Relaxed structures: P63/mmc V2AlC(0001) on P63/mmc Hf2S(0001)

4 cells of V2AlC(0001) on 3 of Hf2S(0001), with [2-1-10] along [1-100]; the film is strained by +1.2% and +1.2% in the plane and −0.8% along its normal. The learned potential PET-MAD placed the film on the substrate, for up to three pairs of terminations. DFT then relaxed up to 6 Å on each side of the interface, with the rest of the substrate held and the rest of the film rigid, and the same atoms of each slab alone.

The interface (8 Al, 8 C, 12 Hf, 6 S and 16 V atoms), relaxed in r2SCAN+rVV10:
50
Lattice="0 5.8296 0 -5.0486 -2.9148 0 0 0 38.4" pbc="T T F"
S -3.368 -0.004 7.575
S -1.685 2.911 7.575
S -0.002 5.826 7.575
Hf -5.048 -0.974 9.11
Hf -3.365 1.94 9.11
Hf -1.682 4.855 9.11
Hf -3.366 -1.944 11.52
Hf -1.683 0.971 11.52
Hf 0 3.886 11.52
S -3.364 0.011 13.274
S -0.004 0.012 13.273
S -1.686 2.925 13.274
Hf -3.377 -1.926 15.023
Hf -5.043 0.988 15.015
Hf -1.683 0.998 15.031
Hf -1.685 4.835 17.391
Hf -3.365 2.015 17.456
Hf -0.013 2.048 17.459
V -4.219 -2.083 19.868
V -4.253 0.832 19.857
V -1.716 2.325 19.851
V -1.721 -0.568 19.964
C -3.41 -0.607 20.983
C -0.862 0.872 20.977
C -3.396 2.298 20.987
C -0.881 3.777 20.979
V -2.561 0.858 22.104
V -0.039 2.317 22.089
V -2.562 3.762 22.108
V -0.025 5.227 22.106
Al -4.242 -2.06 24.243
Al -1.717 -0.603 24.243
Al -4.242 0.855 24.243
Al -1.717 2.312 24.243
V -2.56 0.857 26.381
V -0.035 2.314 26.381
V -2.56 3.772 26.381
V -0.035 5.229 26.381
C -3.401 -0.599 27.497
C -0.876 0.858 27.497
C -3.401 2.315 27.497
C -0.876 3.773 27.497
V -4.242 -2.058 28.606
V -1.718 -0.601 28.606
V -4.242 0.857 28.606
V -1.718 2.314 28.606
Al -2.554 0.86 30.801
Al -0.03 2.317 30.801
Al -2.554 3.774 30.801
Al -0.03 5.232 30.801

The strained slab of P63/mmc V2AlC(0001) alone (8 Al, 8 C and 16 V atoms), relaxed in r2SCAN+rVV10:
32
Lattice="0 5.8296 0 -5.0486 -2.9148 0 0 0 24" pbc="T T F"
V -4.252 -1.977 6.557
V -1.727 -0.52 6.557
V -4.252 0.938 6.557
V -1.727 2.395 6.557
C -3.411 -0.522 7.579
C -0.887 0.936 7.579
C -3.411 2.393 7.579
C -0.887 3.851 7.579
V -2.571 0.933 8.718
V -0.047 2.391 8.718
V -2.571 3.848 8.718
V -0.047 5.306 8.718
Al -4.252 -1.981 10.873
Al -1.728 -0.523 10.873
Al -4.252 0.934 10.873
Al -1.728 2.391 10.873
V -2.57 0.936 13.01
V -0.046 2.393 13.01
V -2.57 3.851 13.01
V -0.046 5.308 13.01
C -3.412 -0.52 14.126
C -0.887 0.937 14.126
C -3.412 2.394 14.126
C -0.887 3.852 14.126
V -4.253 -1.979 15.236
V -1.728 -0.522 15.236
V -4.253 0.936 15.236
V -1.728 2.393 15.236
Al -2.565 0.939 17.43
Al -0.04 2.396 17.43
Al -2.565 3.854 17.43
Al -0.04 5.311 17.43

The interface (8 Al, 8 C, 12 Hf, 6 S and 16 V atoms), relaxed in r2SCAN+rVV10:
50
Lattice="0 5.8296 0 -5.0486 -2.9148 0 0 0 35.84" pbc="T T F"
Hf -3.365 -1.943 6.572
Hf -1.683 0.972 6.572
Hf 0 3.887 6.572
Hf -5.046 -0.972 8.877
Hf -3.363 1.942 8.877
Hf -1.68 4.857 8.877
S -3.366 -0.002 10.643
S -1.683 2.913 10.643
S 0 5.828 10.643
Hf -5.043 -0.97 12.419
Hf -1.689 -0.969 12.419
Hf -3.366 1.935 12.419
Hf -1.654 0.991 14.758
Hf -3.364 3.85 14.757
Hf -0.034 3.904 14.758
S -3.368 0 16.249
S -0.002 0.001 16.538
S -1.685 2.914 16.587
V -0.859 1.4 18.405
V -3.411 2.957 18.406
V -0.785 4.388 18.404
V -3.367 0 18.509
C -2.535 1.473 19.472
C -0.013 2.899 19.469
C -2.509 4.37 19.47
C -0.003 0 19.57
V -4.21 -1.457 20.608
V -1.687 -0.003 20.609
V -4.212 1.453 20.61
V -1.686 2.912 20.593
Al -3.37 -0.004 22.754
Al -0.846 1.453 22.754
Al -3.37 2.911 22.754
Al -0.846 4.368 22.754
V -4.212 -1.459 24.892
V -1.688 -0.002 24.892
V -4.212 1.455 24.892
V -1.688 2.913 24.892
C -2.529 -1.459 26.008
C -0.005 -0.001 26.008
C -2.529 1.456 26.008
C -0.005 2.914 26.008
V -3.37 -0.002 27.117
V -0.846 1.455 27.117
V -3.37 2.913 27.117
V -0.846 4.37 27.117
Al -4.207 -1.457 29.312
Al -1.683 0.001 29.312
Al -4.207 1.458 29.312
Al -1.683 2.915 29.312

The interface (8 Al, 8 C, 12 Hf, 6 S and 16 V atoms), relaxed in r2SCAN+rVV10:
50
Lattice="0 5.8296 0 -5.0486 -2.9148 0 0 0 38.4" pbc="T T F"
S -3.368 -0.004 7.665
S -1.685 2.911 7.665
S -0.002 5.826 7.665
Hf -5.048 -0.974 9.2
Hf -3.365 1.94 9.2
Hf -1.682 4.855 9.2
Hf -3.366 -1.944 11.609
Hf -1.683 0.971 11.609
Hf 0 3.886 11.609
S -5.025 -2.898 13.368
S -3.362 -0.028 13.368
S -1.71 2.927 13.368
Hf -5.048 0.971 15.054
Hf -1.681 0.971 15.066
Hf -3.365 -1.942 15.214
Hf -3.394 1.654 17.494
Hf -0.237 2.119 17.494
Hf -1.412 4.979 17.495
Al -5.027 -2.189 19.925
Al -2.74 -0.377 19.928
Al -5.043 0.973 19.905
Al -2.313 2.569 19.925
V -3.358 1.017 22.064
V -0.793 2.405 22.062
V -3.36 3.886 22.088
V -0.875 5.32 22.061
C -4.182 -0.476 23.176
C -1.677 0.971 23.171
C -4.218 2.439 23.175
C -1.677 3.865 23.175
V -5.046 -1.944 24.291
V -2.517 -0.486 24.291
V -5.043 0.972 24.283
V -2.517 2.425 24.291
Al -3.359 0.971 26.423
Al -0.835 2.428 26.423
Al -3.359 3.886 26.423
Al -0.835 5.343 26.423
V -5.041 -1.943 28.567
V -2.517 -0.486 28.567
V -5.041 0.972 28.567
V -2.517 2.429 28.567
C -4.202 -0.487 29.683
C -1.678 0.971 29.683
C -4.202 2.428 29.683
C -1.678 3.885 29.683
V -3.36 0.969 30.725
V -0.836 2.426 30.725
V -3.36 3.884 30.725
V -0.836 5.341 30.725

The strained slab of P63/mmc V2AlC(0001) alone (8 Al, 8 C and 16 V atoms), relaxed in r2SCAN+rVV10:
32
Lattice="0 5.8296 0 -5.0486 -2.9148 0 0 0 24" pbc="T T F"
Al -5.029 -1.973 6.645
Al -2.543 -0.476 6.645
Al -2.494 2.423 6.644
Al -0.008 3.887 6.644
V -3.357 0.976 8.774
V -0.829 2.429 8.774
V -3.354 3.887 8.774
V -0.834 5.345 8.774
C -4.198 -0.487 9.885
C -1.675 0.971 9.885
C -4.2 2.428 9.885
C -1.674 3.884 9.885
V -5.041 -1.945 10.995
V -2.516 -0.488 10.995
V -5.041 0.969 10.995
V -2.517 2.427 10.995
Al -3.357 0.971 13.127
Al -0.833 2.428 13.127
Al -3.357 3.885 13.127
Al -0.833 5.343 13.127
V -5.04 -1.943 15.271
V -2.516 -0.486 15.271
V -5.04 0.971 15.271
V -2.516 2.429 15.271
C -4.2 -0.487 16.387
C -1.676 0.97 16.387
C -4.2 2.428 16.387
C -1.676 3.885 16.387
V -3.359 0.969 17.429
V -0.835 2.426 17.429
V -3.359 3.884 17.429
V -0.835 5.341 17.429
